Relaxed surfaces of Ba2Ag3InSn4 (P-4m2)

Miller indices refer to the conventional cell with roughly a = 4.8 Å, c = 11.8 Å. A slab's termination, or an adsorbate's site, needn't be the most stable one. Unless it was free, the lattice is the bulk crystal's, which may come from another functional.

A (103) slab (12 Ag, 8 Ba, 4 In and 16 Sn atoms), relaxed in r2SCAN with the first 20 atoms held:
40
Lattice="4.8485 0 0 0 18.7867 0 0 0 26.5399" pbc="T T F"
Ag 0 3.762 10.969
In 2.424 13.156 10.969
Sn 2.424 10.248 11.242
Sn 0 0.979 11.394
Ba 0 7.462 11.664
Ba 2.424 16.972 11.807
Sn 2.424 4.669 12.077
Sn 0 14.186 12.23
Ag 2.424 1.885 12.503
Ag 0 11.279 12.503
Ag 0 0.008 14.037
In 2.424 9.402 14.037
Sn 2.424 6.494 14.31
Sn 0 16.012 14.463
Ba 0 3.708 14.733
Ba 2.424 13.218 14.876
Sn 2.424 0.915 15.146
Sn 0 10.432 15.298
Ag 0 7.525 15.571
Ag 2.424 16.918 15.571
Sn 2.424 13.866 8.082
In 2.424 16.679 8.224
Sn 0 4.675 8.381
Ag 0 7.414 8.435
Ba 0 11.309 8.667
Ba 2.424 2.043 8.806
Sn 2.424 8.649 8.792
Sn 0 18.067 8.995
Ag 2.424 5.817 9.266
Ag 0 15.055 9.412
In 2.424 5.439 17.226
Ag 0 14.79 17.323
Sn 2.424 2.477 17.608
Ba 0 18.59 17.714
Sn 0 11.953 17.775
Ba 2.424 9.241 17.85
Ag 0 3.838 18.043
Ag 2.424 13.18 18.104
Sn 2.424 15.935 18.141
Sn 0 6.709 18.323

A (103) slab (24 Ag, 16 Ba, 8 In and 32 Sn atoms), relaxed in r2SCAN with the first 28 atoms held:
80
Lattice="4.8485 0 0 0 37.5734 0 0 0 28.0741" pbc="T T F"
Sn 2.424 4.669 12.077
Sn 2.424 23.455 12.077
Sn 0 14.186 12.23
Sn 0 32.973 12.23
Ag 2.424 1.885 12.503
Ag 0 11.279 12.503
Ag 2.424 20.672 12.503
Ag 0 30.065 12.503
Ag 0 0.008 14.037
In 2.424 9.402 14.037
Ag 0 18.795 14.037
In 2.424 28.188 14.037
Sn 2.424 6.494 14.31
Sn 2.424 25.281 14.31
Sn 0 16.012 14.463
Sn 0 34.799 14.463
Ba 0 3.708 14.733
Ba 0 22.495 14.733
Ba 2.424 13.218 14.876
Ba 2.424 32.005 14.876
Sn 2.424 0.915 15.146
Sn 2.424 19.701 15.146
Sn 0 10.432 15.298
Sn 0 29.219 15.298
Ag 0 7.525 15.571
Ag 2.424 16.918 15.571
Ag 0 26.311 15.571
Ag 2.424 35.705 15.571
Sn 2.424 32.658 8.004
In 2.424 35.46 8.327
Sn 2.424 14.413 8.374
Ag 0 26.183 8.531
Sn 0 5.03 8.691
Ba 0 11.465 8.726
Sn 0 23.427 8.717
Ba 0 30.109 8.684
Ba 2.424 2.178 8.848
Sn 2.424 8.551 8.84
Sn 2.424 27.45 8.815
Sn 0 36.968 8.836
Ba 2.424 20.78 8.867
Sn 0 17.885 8.954
Ag 2.424 24.655 9.347
Ag 0 33.871 9.379
Ag 2.424 5.917 9.533
Ag 0 15.209 9.505
In 2.424 32.053 10.877
In 2.424 13.114 10.971
Ag 0 3.665 11.147
Sn 2.424 10.167 11.214
Sn 2.424 29.056 11.244
Sn 0 0.913 11.343
Sn 0 19.512 11.32
Ag 0 22.282 11.257
Ba 0 7.506 11.7
Ba 2.424 16.909 11.76
Ba 0 26.292 11.757
Ba 2.424 35.796 11.878
In 2.424 5.477 17.001
In 2.424 24.256 17.268
Ag 0 14.772 17.367
Ba 2.424 27.946 17.542
Sn 2.424 2.505 17.601
Sn 2.424 21.301 17.609
Ag 0 33.452 17.594
Ba 0 18.601 17.721
Ba 0 37.321 17.692
Ba 2.424 9.229 17.848
Sn 0 11.937 17.814
Sn 0 30.586 17.981
Ag 2.424 13.176 18.097
Sn 2.424 15.939 18.139
Ag 0 22.6 18.123
Ag 2.424 31.879 18.113
Sn 2.424 34.678 18.134
Ag 0 3.784 18.204
Sn 0 25.489 18.427
Sn 0 6.647 18.475
Ag 0 28.164 19.553
In 2.424 4.906 20.075

A (102) slab (18 Ag, 12 Ba, 6 In and 24 Sn atoms), relaxed in r2SCAN with the first 26 atoms held:
60
Lattice="9.6971 0 0 0 15.3427 0 0 0 27.1305" pbc="T T F"
Ba 0 2.242 11.657
Ba 4.849 2.242 11.657
Ag 0 6.149 11.716
Ag 4.849 6.149 11.716
Ag 0 13.821 11.716
Ag 4.849 13.821 11.716
Sn 2.424 14.93 12.621
Sn 7.273 14.93 12.621
Sn 0 11.179 12.69
Sn 4.849 11.179 12.69
In 2.424 4.617 13.595
In 7.273 4.617 13.595
Ag 2.424 12.288 13.595
Ag 7.273 12.288 13.595
Ba 2.424 8.525 13.653
Ba 7.273 8.525 13.653
Sn 2.424 1.823 14.444
Sn 7.273 1.823 14.444
Sn 0 5.879 14.624
Sn 4.849 5.879 14.624
Ba 0 14.52 15.415
Ba 4.849 14.52 15.415
Ag 0 3.085 15.473
Ag 4.849 3.085 15.473
Ag 0 10.756 15.473
Ag 4.849 10.756 15.473
Ba 0 5.556 8.166
Ag 0 1.647 8.473
Ag 4.849 1.553 8.477
Sn 2.449 2.883 8.649
Sn 7.248 2.883 8.649
Sn 4.849 14.185 8.996
Sn 0 14.304 9.018
Ag 2.451 0.189 9.646
Ag 7.246 0.189 9.646
In 2.473 7.776 9.557
In 7.224 7.776 9.557
Ba 2.418 11.702 9.987
Ba 7.279 11.702 9.987
Sn 2.469 4.962 10.672
Sn 7.229 4.962 10.672
Sn 0 8.869 10.9
Sn 4.849 8.878 10.889
Sn 2.401 12.002 16.358
Sn 7.296 12.002 16.358
Sn 0 8.022 16.644
Sn 4.849 8.003 16.688
Ag 2.426 9.291 16.871
Ag 7.271 9.291 16.871
Ba 2.419 5.307 17.359
Ba 7.278 5.307 17.359
In 2.413 1.402 17.511
In 7.284 1.402 17.511
Sn 4.849 2.839 18.336
Sn 0 2.899 18.34
Sn 2.373 13.91 18.528
Sn 7.324 13.91 18.528
Ag 4.849 15.306 18.648
Ag 0 0.062 18.655
Ba 4.849 11.35 18.855

A (112) slab (12 Ag, 8 Ba, 4 In and 16 Sn atoms), relaxed in r2SCAN with the first 20 atoms held:
40
Lattice="6.8569 0 0 0 13.7252 0 0 0 26.2491" pbc="T T F"
Sn 5.143 3.821 10.87
Sn 5.143 10.854 10.968
Ag 0 1.724 11.64
Ag 3.428 1.724 11.64
Ba 1.714 5.075 11.593
In 0 8.587 11.64
Ag 3.428 8.587 11.64
Ba 1.714 12.098 11.686
Sn 5.143 6.32 12.311
Sn 5.143 13.353 12.409
Sn 1.714 2.108 13.84
Sn 1.714 9.141 13.938
Ag 0 0.011 14.61
Ag 3.428 0.011 14.61
Ba 5.143 3.363 14.563
Ag 0 6.874 14.61
In 3.428 6.874 14.61
Ba 5.143 10.386 14.656
Sn 1.714 4.607 15.281
Sn 1.714 11.64 15.379
Sn 1.732 5.569 7.731
Sn 1.665 12.405 7.876
In 3.583 10.254 8.484
Ba 5.155 6.786 8.585
Ba 5.169 0.003 8.711
Ag 0.287 3.518 8.987
Ag 3.169 3.509 8.973
Ag 0.178 10.339 9.002
Sn 1.783 7.996 9.267
Sn 1.749 1.113 9.419
Sn 5.178 0.623 16.83
Sn 5.211 7.465 16.982
Ag 3.607 5.122 17.247
Ag 3.716 11.943 17.262
Ag 6.597 11.952 17.276
Ba 1.741 1.733 17.539
Ba 1.727 8.675 17.664
In 0.155 5.207 17.765
Sn 5.094 3.056 18.373
Sn 5.161 9.892 18.519

A (101) slab (9 Ag, 6 Ba, 3 In and 12 Sn atoms), relaxed in r2SCAN with the first 12 atoms held:
30
Lattice="4.8485 0 0 0 12.8403 0 0 0 29.3387" pbc="T T F"
Ba 0 5.425 12.39
Ba 2.424 12.017 12.459
Ag 0 1.843 13.547
In 2.424 8.263 13.547
Sn 2.424 3.169 14.088
Sn 0 9.771 14.162
Sn 2.424 5.84 15.177
Sn 0 12.442 15.251
Ag 2.424 0.928 15.792
Ag 0 7.348 15.792
Ba 0 3.594 16.879
Ba 2.424 10.186 16.949
Ba 0 7.539 8.152
In 2.424 10.177 8.772
Sn 2.424 5.129 9.328
Ag 0 3.815 9.531
Sn 0 11.457 9.74
Sn 2.424 7.724 10.682
Sn 0 1.326 10.778
Ag 2.424 2.81 11.046
Ag 0 9.134 11.375
In 2.424 6.317 18.027
Ag 0 0.011 18.466
Sn 2.424 1.474 18.578
Sn 0 8.036 18.566
Ag 2.424 11.781 19.801
Ag 0 5.48 19.884
Sn 2.424 4.062 19.986
Sn 0 10.491 20.187
Ba 2.424 8.054 21.144

A (104) slab (15 Ag, 10 Ba, 5 In and 20 Sn atoms), relaxed in r2SCAN with the first 15 atoms held:
50
Lattice="4.8485 0 0 0 22.7486 0 0 0 28.592" pbc="T T F"
Sn 2.424 14.203 13.043
Ba 0 17.027 13.011
Sn 2.424 19.844 12.968
In 2.424 0.014 13.09
Ag 2.424 11.388 13.09
Ba 2.424 3.683 14.436
Sn 0 6.506 14.403
Ag 0 9.321 14.357
Ag 0 20.696 14.357
Sn 0 0.865 14.478
Ba 0 12.893 15.545
Sn 2.424 15.711 15.502
Ag 2.424 7.255 15.624
Sn 2.424 10.07 15.577
In 2.424 18.629 15.624
Sn 2.424 5.068 7.794
In 2.424 7.842 8.37
Sn 0 9.209 9.244
Ag 0 6.197 9.376
Ba 2.424 11.991 9.485
Sn 0 14.636 9.598
Ag 0 17.391 9.828
Sn 2.424 18.604 10.322
Sn 2.424 1.181 10.402
Ag 2.424 15.751 10.439
In 2.424 4.084 10.52
Ba 0 21.278 10.538
Ag 0 2.069 11.781
Sn 0 10.527 11.83
Sn 0 4.964 11.997
Ba 2.424 7.762 11.985
Ag 0 13.277 12.03
Ag 0 16.609 16.783
Ag 0 5.157 16.92
Ba 2.424 22.254 16.881
Sn 0 19.543 17.015
Sn 0 2.223 17.105
Ag 2.424 3.356 17.861
Ba 0 8.709 17.96
Sn 2.424 6.093 18.234
Sn 2.424 11.311 18.227
In 2.424 14.276 18.229
Ag 0 12.588 18.842
Ba 2.424 17.943 19.342
Sn 0 15.414 19.426
Ag 0 0.663 19.616
Sn 0 20.582 19.723
Ag 2.424 21.806 20.093
Ba 0 4.368 20.249
Sn 2.424 1.831 20.285
